Relaxed structures: Fm-3m ErSb(100) on Fm-3m TiN(100)

1 cell of ErSb(100) on 2 of TiN(100), with [01-1] along [001]; the film is strained by −2.2% and −2.2% in the plane and +0.5% along its normal. The learned potential PET-MAD placed the film on the substrate, for up to three pairs of terminations. DFT then relaxed up to 6 Å on each side of the interface, with the rest of the substrate held and the rest of the film rigid, and the same atoms of each slab alone.

The interface (4 Er, 12 N, 4 Sb and 12 Ti atoms), relaxed in r2SCAN+rVV10:
32
Lattice="2.9929 2.9929 0 -2.9929 2.9929 0 0 0 36" pbc="T T F"
N -2.991 2.993 6.548
N 0.001 2.993 6.548
Ti -1.496 4.487 6.731
Ti 1.497 4.487 6.731
Ti -0.002 2.991 8.732
Ti 2.991 2.991 8.732
N -1.497 4.488 8.711
N 1.496 4.488 8.711
Ti 1.494 1.496 10.812
N 0 2.992 10.841
Ti 1.494 4.489 10.812
N 0 5.984 10.841
N 1.495 1.496 12.932
N 1.495 4.489 12.905
Ti -0.002 2.993 12.964
Ti 2.991 2.992 12.964
Ti 1.495 4.489 15.012
Ti 1.495 1.496 15.077
N -0.001 2.992 15.089
N 2.992 2.992 15.089
N 1.495 4.489 17.03
Ti -0.001 2.992 17.128
Ti 2.991 2.993 17.129
N 1.496 1.495 17.333
Er -1.495 4.486 19.902
Sb 1.499 4.485 19.886
Sb -1.492 4.483 22.998
Er 1.501 4.483 22.994
Sb 1.501 4.483 26.018
Er -1.492 4.481 26.113
Er 1.5 4.481 29.023
Sb -1.492 4.482 29.327

The strained slab of Fm-3m ErSb(100) alone (4 Er and 4 Sb atoms), relaxed in r2SCAN+rVV10:
8
Lattice="2.9929 2.9929 0 -2.9929 2.9929 0 0 0 23.04" pbc="T T F"
Sb -1.487 1.491 6.775
Er -1.487 4.484 7.049
Er -1.487 1.489 9.929
Sb -1.487 4.482 10.044
Sb 1.504 4.479 13.023
Er -1.489 4.477 13.118
Er 1.502 4.478 16.027
Sb -1.489 4.479 16.331
